Relaxed surfaces of In2Se2S (I41md)

Miller indices refer to the conventional cell with roughly a = 7.5 Å, c = 12.3 Å. A slab's termination, or an adsorbate's site, needn't be the most stable one. Unless it was free, the lattice is the bulk crystal's, which may come from another functional.

A (211) slab (24 In, 12 S and 24 Se atoms), relaxed in r2SCAN+rVV10 with the first 13 atoms held:
60
Lattice="7.9528 0 0 -2.4347 12.9409 0 0 0 34.3569" pbc="T T F"
S 5.652 4.537 14.851
In 0.198 8.575 15.272
Se 2.144 10.147 15.962
In 1.852 5.838 16.799
In 0.712 12.227 16.764
In 5.828 5.79 16.907
S 1.676 3.473 17.25
Se 5.093 0.853 17.465
Se 3.806 7.396 17.497
Se -0.17 7.353 17.593
S -1.273 11.746 18.049
In 3.661 2.843 18.47
Se 5.607 4.415 19.16
Se 4.868 4.563 7.856
Se 4.628 9.077 8.389
In 3.568 1.51 8.603
In 4.173 6.714 8.98
S 1.094 2.413 9.48
In 5.62 4.167 10.332
In 4.331 10.288 10.612
Se -1.635 11.88 10.885
In 1.634 4.253 10.952
S 5.339 1.893 11.067
Se -0.501 5.856 11.072
Se 3.674 5.81 11.365
In -0.241 1.336 11.589
S 2.295 10.051 11.782
Se 1.196 2.936 13.173
In -0.316 5.032 13.636
In -1.53 11.491 13.585
In 2.505 11.506 13.739
S 6.171 9.13 13.999
Se 6.906 0.171 14.085
Se 2.861 0.111 14.211
Se 1.642 6.607 14.253
In 5.257 0.142 20.019
In 4.246 6.518 19.969
In 1.286 0.002 20.154
S 2.449 10.726 20.366
Se 7.252 1.593 20.704
Se 6.054 8.267 20.669
Se 3.21 1.631 20.79
S 2.157 6.144 21.091
In 4.36 10.049 21.649
Se -1.561 11.548 22.403
In 7.476 0.702 23.342
S 5.383 5.411 23.274
In 6.229 7.726 23.274
In 2.936 6.487 23.352
S 5.32 1.957 23.795
Se 1.269 2.681 23.819
Se 3.928 8.867 23.979
In 6.967 3.925 24.515
Se 0.25 8.295 24.764
Se 1.048 6.095 25.11
S 4.95 12.719 25.825
In 5.395 1.335 26.209
In 1.109 1.654 26.272
Se 7.051 3.308 27.08
Se 3.234 1.003 27.535

A (321) slab (24 In, 12 S and 24 Se atoms), relaxed in r2SCAN+rVV10 with the first 24 atoms held:
60
Lattice="7.9528 0 0 -1.4069 20.4018 0 0 0 26.2415" pbc="T T F"
Se 3.806 8.035 10.856
Se 3.172 18.132 10.938
Se -0.17 8.008 10.958
S 1.676 4.122 11.227
In 1.74 20.312 11.403
Se 5.093 1.568 11.85
In 2.88 14.007 12.44
In 3.661 3.691 12.53
In 6.856 13.977 12.553
S -0.245 20.038 12.748
Se 4.834 15.656 12.885
Se 5.607 5.351 12.966
Se 0.857 15.629 12.986
S 2.704 11.742 13.255
In 4.175 7.531 13.431
Se 6.12 9.189 13.879
In 5.314 1.226 14.468
In 1.338 1.196 14.582
In 4.688 11.311 14.559
S 2.19 7.257 14.777
Se 7.268 2.875 14.913
Se 3.292 2.848 15.015
Se 6.634 12.972 14.994
S 3.731 19.363 15.284
S 6.258 8.253 7.112
In 7.087 6.048 7.581
Se 6.704 0.199 7.844
Se 1.676 6.514 7.751
Se 1.881 10.753 8.12
In 0.303 8.808 8.429
In 3.273 19.287 8.583
Se 2.566 0.495 8.82
S 5.852 4.539 8.932
In -0.831 19.274 8.922
S -0.794 16.941 9.295
In 0.907 12.37 9.715
Se 2.635 14.302 9.748
In 1.851 6.376 10.416
In 1.225 16.399 10.539
In 5.788 6.347 10.584
S 6.708 12.421 10.705
In 5.411 15.291 15.497
Se -0.583 16.873 15.629
In 6.48 8.94 16.527
In 2.361 8.879 16.64
S 3.275 15.008 16.596
Se 0.43 10.547 16.942
Se 0.88 0.159 17.039
S 6.409 6.567 17.046
Se 4.368 10.504 17.033
In 4.749 20.075 17.383
In 7.485 2.626 17.583
In -0.531 17.923 17.885
In 0.582 6.186 18.081
In 3.133 16.838 18.077
S 5.35 1.764 18.277
Se 1.381 3.874 18.65
Se 2.297 7.761 18.964
Se 5.115 18.16 19.149
Se 1.343 17.728 19.563

A (321) slab (24 In, 12 S and 24 Se atoms), relaxed in r2SCAN+rVV10 with the first 24 atoms held:
60
Lattice="7.9528 0 0 -1.4069 20.4018 0 0 0 26.2415" pbc="T T F"
Se 3.806 8.035 10.856
Se 3.172 18.132 10.938
Se -0.17 8.008 10.958
S 1.676 4.122 11.227
In 1.74 20.312 11.403
Se 5.093 1.568 11.85
In 2.88 14.007 12.44
In 3.661 3.691 12.53
In 6.856 13.977 12.553
S -0.245 20.038 12.748
Se 4.834 15.656 12.885
Se 5.607 5.351 12.966
Se 0.857 15.629 12.986
S 2.704 11.742 13.255
In 4.175 7.531 13.431
Se 6.12 9.189 13.879
In 5.314 1.226 14.468
In 1.338 1.196 14.582
In 4.688 11.311 14.559
S 2.19 7.257 14.777
Se 7.268 2.875 14.913
Se 3.292 2.848 15.015
Se 6.634 12.972 14.994
S 3.731 19.363 15.284
S 6.248 8.247 7.121
In 7.09 6.046 7.586
Se 6.663 0.183 7.847
Se 1.677 6.522 7.751
Se 1.874 10.758 8.116
In 0.296 8.815 8.429
In 3.23 19.224 8.537
Se 2.558 0.49 8.832
S 5.859 4.534 8.938
In -0.854 19.281 8.914
S -0.799 16.945 9.301
In 0.901 12.378 9.711
Se 2.631 14.306 9.752
In 1.85 6.375 10.414
In 1.223 16.412 10.541
In 5.789 6.347 10.583
S 6.709 12.407 10.717
In 5.413 15.296 15.496
Se -0.557 16.846 15.651
In 6.465 8.932 16.523
In 2.357 8.878 16.63
S 3.278 15.012 16.598
Se 0.874 0.16 17.038
S 6.381 6.559 17.037
Se 0.416 10.533 16.975
Se 4.359 10.5 17.033
In 4.74 20.077 17.387
In 7.495 2.617 17.579
In -0.539 17.923 17.894
In 0.551 6.184 18.078
In 3.127 16.842 18.077
S 5.357 1.769 18.288
Se 1.383 3.886 18.646
Se 2.227 7.798 18.974
Se 5.109 18.163 19.154
Se 1.349 17.755 19.562

A (112) slab (12 In, 6 S and 12 Se atoms), relaxed in r2SCAN+rVV10 with the first 16 atoms held:
30
Lattice="7.9528 0 0 0 10.4951 0 0 0 25.9935" pbc="T T F"
Se 2.778 1.259 10.937
Se 6.755 1.364 10.937
In 3.147 3.877 11.113
In 7.123 9.242 11.113
S 1.162 5.248 11.194
S 5.138 7.871 11.194
Se 5.093 3.883 12.83
Se 1.116 9.236 12.83
In 5.314 6.501 13.173
In 1.338 6.618 13.173
Se 7.268 6.507 14.88
Se 3.292 6.612 14.88
S 5.652 0 15.137
S 1.676 2.624 15.137
In 3.661 3.994 15.056
In 7.637 9.125 15.056
In 3.221 2.899 6.239
S 0.424 2.013 7.063
In 6.937 0.003 7.196
S 4.559 0.229 7.205
Se 4.263 4.06 8.685
Se 0.451 9.035 8.695
In 0.873 1.162 9.322
In 4.781 1.622 9.272
Se 1.671 9.188 16.635
In 1.849 1.205 17.098
In 6.221 1.183 17.157
Se 5.136 3.757 17.181
Se 4.018 2.039 18.453
Se 0.012 1.638 18.854

A (101) slab (16 In, 8 S and 16 Se atoms), relaxed in r2SCAN+rVV10 with the first 12 atoms held:
40
Lattice="7.9528 0 0 -1.0278 13.1278 0 0 0 26.9493" pbc="T T F"
Se 2.778 0.548 11.762
Se 6.755 0.632 11.825
Se 4.579 3.961 11.762
Se 6.241 7.112 11.762
Se 2.264 7.196 11.825
Se 0.088 10.525 11.762
In 3.147 2.535 13.475
In 6.609 9.099 13.475
S 1.162 3.582 14.363
S 4.624 10.146 14.363
Se 5.093 1.509 14.851
Se 0.602 8.073 14.851
In 6.15 0.985 6.622
S 4.367 2.096 8.186
S 1.217 7.75 8.181
Se 3.166 6.678 8.366
Se -0.601 12.924 8.39
S 4.111 10.464 9.707
S 0.452 3.898 10.1
In 0.835 1.516 10.271
In 6.139 11.651 10.284
In 4.822 1.639 10.435
In 2.583 4.949 10.387
In 4.226 8.183 10.415
In 0.374 8.221 10.475
S 4.992 5.737 15.781
S 0.646 12.281 16.302
In 5.305 3.482 16.551
In 6.971 6.869 16.572
In 3.789 0.229 16.742
In 1.546 3.436 16.677
In 0.854 9.902 16.742
In 4.767 10.073 16.778
Se 2.806 8.89 18.075
Se 6.724 8.98 18.144
Se 4.685 12.356 18.099
Se 3.377 2.517 18.177
Se 0.461 5.348 18.235
Se 7.315 3.178 18.252
In 2.667 11.173 19.842

A (103) slab (12 In, 6 S and 12 Se atoms), relaxed in r2SCAN+rVV10 with the first 14 atoms held:
30
Lattice="7.4212 0 0 -3.7106 12.6344 0 0 0 24.9135" pbc="T T F"
Se 3.711 1.07 10.688
Se -1.93 7.321 10.723
Se 1.93 7.321 10.723
S 3.711 11.51 10.68
S 0 3.558 11.558
In 0 5.946 11.908
In -1.772 12.19 11.947
In 1.772 12.19 11.947
Se 0 10.304 12.513
In 0 2.53 13.741
Se 1.93 0.783 14.233
Se 5.492 0.783 14.233
S 3.711 4.971 14.19
Se 0 7.165 14.198
Se 3.746 6.715 6.715
S -0.105 5.637 7.222
Se 3.847 4.582 7.886
In -1.584 7.344 8.08
S -0.566 9.734 8.075
In -1.48 12.45 8.283
In 1.825 5.945 8.543
In -0.01 9.032 10.308
In 3.711 12.041 15.294
In 1.755 5.625 15.502
In 5.599 5.755 15.522
Se -0.079 3.739 16.026
S 2.596 10.422 16.577
In 3.546 8.263 17.232
Se -1.526 7.531 17.383
Se 1.818 6.576 17.869

A (112) slab (12 In, 6 S and 12 Se atoms), relaxed in r2SCAN+rVV10 with the first 16 atoms held:
30
Lattice="7.9528 0 0 0 10.4951 0 0 0 26.1692" pbc="T T F"
Se 7.268 6.507 10.937
Se 3.292 6.612 10.937
In 3.661 3.994 11.113
In 7.637 9.125 11.113
S 5.652 0 11.194
S 1.676 2.624 11.194
Se 5.607 3.988 12.83
Se 1.63 9.131 12.83
In 1.852 1.253 13.173
In 5.828 1.371 13.173
Se 3.806 1.259 14.88
Se 7.782 1.364 14.88
In 4.175 3.877 15.056
S 2.19 5.248 15.137
S 6.166 7.871 15.137
In 0.198 9.242 15.056
S 0.724 6.118 7.041
In 7.363 8.125 7.378
S 5.016 8.079 7.589
Se 4.947 3.712 8.904
Se 1.061 9.459 8.883
In 5.284 6.201 9.158
In 1.402 6.746 9.276
Se 2.114 9.169 16.86
In 6.723 6.459 16.967
In 2.443 6.608 17.082
Se 5.583 4.078 17.294
Se 4.53 5.863 18.548
Se 0.474 6.303 18.832
In 0.342 9.229 19.082

A (213) slab (20 In, 10 S and 20 Se atoms), relaxed in r2SCAN+rVV10 with the first 23 atoms held:
50
Lattice="7.9528 0 0 3.4625 16.229 0 0 0 28.8588" pbc="T T F"
Se 2.778 1.036 11.463
Se 6.755 1.138 11.489
In 3.147 3.533 12.27
In 8.777 11.626 12.355
In 4.801 11.74 12.384
S 1.162 4.842 12.682
Se 4.579 14.362 12.687
S 5.138 7.388 13.319
In 7.123 8.737 13.573
Se 5.093 3.121 13.937
Se 2.778 11.217 14.013
Se 6.755 11.319 14.039
In 3.147 13.713 14.82
In 5.314 5.577 14.905
In 1.338 5.691 14.934
Se 9.069 8.314 15.237
S 9.115 15.023 15.232
S 1.676 1.339 15.869
In 3.661 2.688 16.123
Se 5.093 13.302 16.487
Se 7.268 5.168 16.563
Se 3.292 5.27 16.589
In 7.637 7.665 17.37
In 6.831 0.489 7.638
S 4.482 0.55 7.808
S 8.213 2.469 7.806
Se 3.927 14.997 8.768
In 6.307 8.617 9.5
In 0.887 1.283 9.823
In 4.767 1.893 9.857
Se 4.368 4.39 10.162
S 4.49 10.319 10.484
In 3.196 7.738 10.937
S 8.461 13.525 10.937
In 10.506 14.792 11.031
Se 8.51 9.169 11.371
In 5.406 15.778 17.424
In 9.315 15.836 17.469
S 5.807 9.214 17.623
Se 4.845 1.807 18.256
S 9.864 11.697 18.458
In 3.854 13.113 18.764
Se 7.206 15.082 19.205
Se 11.278 15.64 19.154
Se 9.329 7.553 19.423
In 6.337 10.294 19.711
In 2.572 9.95 19.929
Se 6.137 12.965 20.148
Se 8.247 8.974 21.055
Se 4.489 10.029 21.518

A (213) slab (28 In, 14 S and 28 Se atoms), relaxed in r2SCAN+rVV10 with the first 23 atoms held:
70
Lattice="7.9528 0 0 3.4625 16.229 0 0 0 33.9587" pbc="T T F"
Se 2.778 11.217 14.013
Se 6.755 11.319 14.039
In 3.147 13.713 14.82
In 5.314 5.577 14.905
In 1.338 5.691 14.934
Se 9.069 8.314 15.237
S 9.115 15.023 15.232
S 1.676 1.339 15.869
In 3.661 2.688 16.123
Se 5.093 13.302 16.487
Se 7.268 5.168 16.563
Se 3.292 5.27 16.589
In 7.637 7.665 17.37
In 5.314 15.758 17.455
In 9.291 15.872 17.484
Se 5.607 2.265 17.787
S 5.652 8.975 17.781
S 9.629 11.52 18.419
In 3.661 12.869 18.673
Se 1.63 7.254 19.037
Se 7.268 15.349 19.113
Se 11.245 15.451 19.139
In 4.175 1.617 19.92
In 7.116 0.562 7.653
S 4.765 0.74 7.731
S 0.758 2.355 7.834
Se 4.022 14.892 8.787
In 6.358 8.714 9.374
In 5.01 2.005 9.833
In 1.233 1.089 9.864
Se 4.534 4.514 10.043
S 4.498 10.294 10.465
In 3.301 7.696 11.029
S 8.434 13.55 10.952
In 10.486 14.803 10.984
Se 8.547 9.184 11.298
Se 6.989 1.176 11.405
Se 3.126 1.107 11.54
In 3.252 3.732 12.105
In 8.782 11.613 12.33
In 4.789 11.702 12.369
Se 4.535 14.33 12.63
S 1.223 4.969 12.657
S 5.079 7.54 13.51
In 7.179 8.791 13.489
Se 5.084 3.16 13.933
In 5.793 9.746 20.047
In 9.758 9.714 20.009
Se 5.707 12.391 20.245
S 2.151 2.873 20.325
S 6.047 5.574 20.811
In 8.122 6.779 21.2
Se 6.259 1.418 21.431
Se 3.745 9.397 21.747
Se 7.742 9.388 21.732
In 4.2 11.944 22.311
In 6.352 3.853 22.451
In 2.338 3.692 22.558
S 10.363 13.539 22.571
Se 1.326 5.919 23.327
S 6.545 15.854 23.3
In 5.004 1.047 23.69
Se 8.177 3.115 24.243
Se 4.332 3.542 24.198
Se 5.873 11.773 24.397
In 10.875 14.505 24.72
In 7.143 14.121 24.823
Se 7.182 0.943 25.178
Se 4.858 13.235 26.036
Se 9.002 14.176 26.479

A (110) slab with H added as an adsorbate (1 H, 8 In, 4 S and 8 Se atoms, net moment 1 μB), relaxed in RPBE with the first 13 atoms held:
21
Lattice="8.3229 0 0 -1.2037 8.2354 0 0 0 25.3547" pbc="T T F"
Se 1.473 2.751 5.94
In 1.465 5.21 6.395
S 0.295 7.201 7.082
Se 3.671 5.377 7.98
In 2.549 2.888 8.406
Se 4.75 1.399 8.673
In 2.114 7.364 8.795
S 0.724 2.972 10.067
In 5.009 0.981 11.363
Se 1.691 7.51 11.444
Se 5.853 7.51 11.411
In 0.848 0.981 11.492
S 4.885 2.972 12.788
In 6.254 7.28 14.06
Se 0.569 1.368 14.178
In 6.828 3.051 14.284
Se -0.286 5.395 14.739
S 4.524 6.94 15.751
Se 5.647 2.742 16.775
In 6.244 5.527 16.96
H 6.951 2.438 17.416

A (110) slab with H added as an adsorbate (1 H, 8 In, 4 S and 8 Se atoms, net moment 1 μB), relaxed in RPBE with the first 13 atoms held:
21
Lattice="8.3229 0 0 -1.2037 8.2354 0 0 0 25.3547" pbc="T T F"
Se 1.473 2.751 5.94
In 1.465 5.21 6.395
S 0.295 7.201 7.082
Se 3.671 5.377 7.98
In 2.549 2.888 8.406
Se 4.75 1.399 8.673
In 2.114 7.364 8.795
S 0.724 2.972 10.067
In 5.009 0.981 11.363
Se 1.691 7.51 11.444
Se 5.853 7.51 11.411
In 0.848 0.981 11.492
S 4.885 2.972 12.788
H 4.128 2.38 13.744
In 6.264 7.321 14.121
Se 0.608 1.407 14.152
In 7.001 3.171 14.744
Se -0.239 5.558 14.846
S 4.334 7.057 15.54
Se 5.517 2.861 16.783
In 5.822 5.541 17.01

A (110) slab (8 In, 4 S and 8 Se atoms), relaxed in RPBE with the first 13 atoms held:
20
Lattice="8.3229 0 0 -1.2037 8.2354 0 0 0 25.3547" pbc="T T F"
Se 1.473 2.751 5.94
In 1.465 5.21 6.395
S 0.295 7.201 7.082
Se 3.671 5.377 7.98
In 2.549 2.888 8.406
Se 4.75 1.399 8.673
In 2.114 7.364 8.795
S 0.724 2.972 10.067
In 5.009 0.981 11.363
Se 1.691 7.51 11.444
Se 5.853 7.51 11.411
In 0.848 0.981 11.492
S 4.885 2.972 12.788
In 6.283 7.358 14.062
Se 0.585 1.4 14.174
In 6.716 2.89 14.442
Se -0.48 5.374 14.866
S 4.477 7.199 15.798
In 5.648 5.204 16.471
Se 5.65 2.744 16.914
